Relaxed surfaces of HfC (Fm-3m)

Miller indices refer to the conventional cell with roughly a = 4.6 Å. A slab's termination, or an adsorbate's site, needn't be the most stable one. Unless it was free, the lattice is the bulk crystal's, which may come from another functional.

A (100) slab with O added as an adsorbate (C16Hf16O), relaxed in RPBE with the first 16 atoms held:
33
Lattice="6.6162 0 0 0 6.6162 0 0 0 22.0175" pbc="T T F"
C 1.654 1.654 6.243
C 4.962 1.654 6.243
C 1.654 4.962 6.243
C 4.962 4.962 6.243
Hf 0 0 6.34
Hf 3.308 0 6.34
Hf 0 3.308 6.34
Hf 3.308 3.308 6.34
C 0 0 8.584
C 3.308 0 8.584
Hf 1.654 1.654 8.61
Hf 4.962 1.654 8.61
C 0 3.308 8.584
C 3.308 3.308 8.584
Hf 1.654 4.962 8.61
Hf 4.962 4.962 8.61
Hf 0.009 0 10.918
Hf 3.284 0 10.922
C 1.659 1.661 10.932
C 4.96 1.655 10.94
Hf 0.019 3.308 10.888
Hf 3.31 3.308 10.907
C 1.659 4.955 10.932
C 4.96 4.961 10.94
C 6.544 0 13.209
Hf 1.657 1.667 13.217
Hf 5.016 1.691 13.158
Hf 1.657 4.95 13.217
Hf 5.016 4.925 13.158
C 3.37 0 13.334
C 0.028 3.308 13.28
C 3.299 3.308 13.274
O 2.471 0 14.451

A (100) slab with O added as an adsorbate (C16Hf16O), relaxed in RPBE with the first 16 atoms held:
33
Lattice="6.6162 0 0 0 6.6162 0 0 0 22.0175" pbc="T T F"
C 1.654 1.654 6.243
C 4.962 1.654 6.243
C 1.654 4.962 6.243
C 4.962 4.962 6.243
Hf 0 0 6.34
Hf 3.308 0 6.34
Hf 0 3.308 6.34
Hf 3.308 3.308 6.34
C 0 0 8.584
C 3.308 0 8.584
Hf 1.654 1.654 8.61
Hf 4.962 1.654 8.61
C 0 3.308 8.584
C 3.308 3.308 8.584
Hf 1.654 4.962 8.61
Hf 4.962 4.962 8.61
Hf 3.3 -0.001 10.908
C 1.656 1.656 10.926
C 4.953 1.658 10.941
Hf -0.001 3.3 10.908
Hf 3.297 3.297 10.889
C 1.658 4.953 10.941
C 4.961 4.961 10.942
Hf 0.014 0.014 10.95
Hf 4.908 4.908 13.146
Hf 1.659 1.659 13.213
Hf 4.93 1.675 13.185
Hf 1.675 4.93 13.185
C 6.579 6.579 13.218
C 3.285 3.285 13.254
C 6.609 3.333 13.261
C 3.333 6.609 13.261
O 0.391 0.391 14.486

A (100) slab with O added as an adsorbate (C16Hf16O), relaxed in RPBE with the first 16 atoms held:
33
Lattice="6.6162 0 0 0 6.6162 0 0 0 22.0175" pbc="T T F"
C 1.654 1.654 6.243
C 4.962 1.654 6.243
C 1.654 4.962 6.243
C 4.962 4.962 6.243
Hf 0 0 6.34
Hf 3.308 0 6.34
Hf 0 3.308 6.34
Hf 3.308 3.308 6.34
C 0 0 8.584
C 3.308 0 8.584
Hf 1.654 1.654 8.61
Hf 4.962 1.654 8.61
C 0 3.308 8.584
C 3.308 3.308 8.584
Hf 1.654 4.962 8.61
Hf 4.962 4.962 8.61
Hf 3.308 0 10.903
C 1.662 1.662 10.939
C 4.954 1.662 10.939
Hf 0 3.308 10.903
Hf 3.308 3.308 10.893
C 1.662 4.954 10.939
C 4.954 4.954 10.939
Hf 0 0 10.965
C 0 0 13.115
Hf 1.684 1.684 13.184
Hf 4.933 1.684 13.184
C 3.308 3.308 13.229
Hf 1.684 4.933 13.184
Hf 4.933 4.933 13.184
C 3.308 0 13.291
C 0 3.308 13.291
O 0 0 14.486
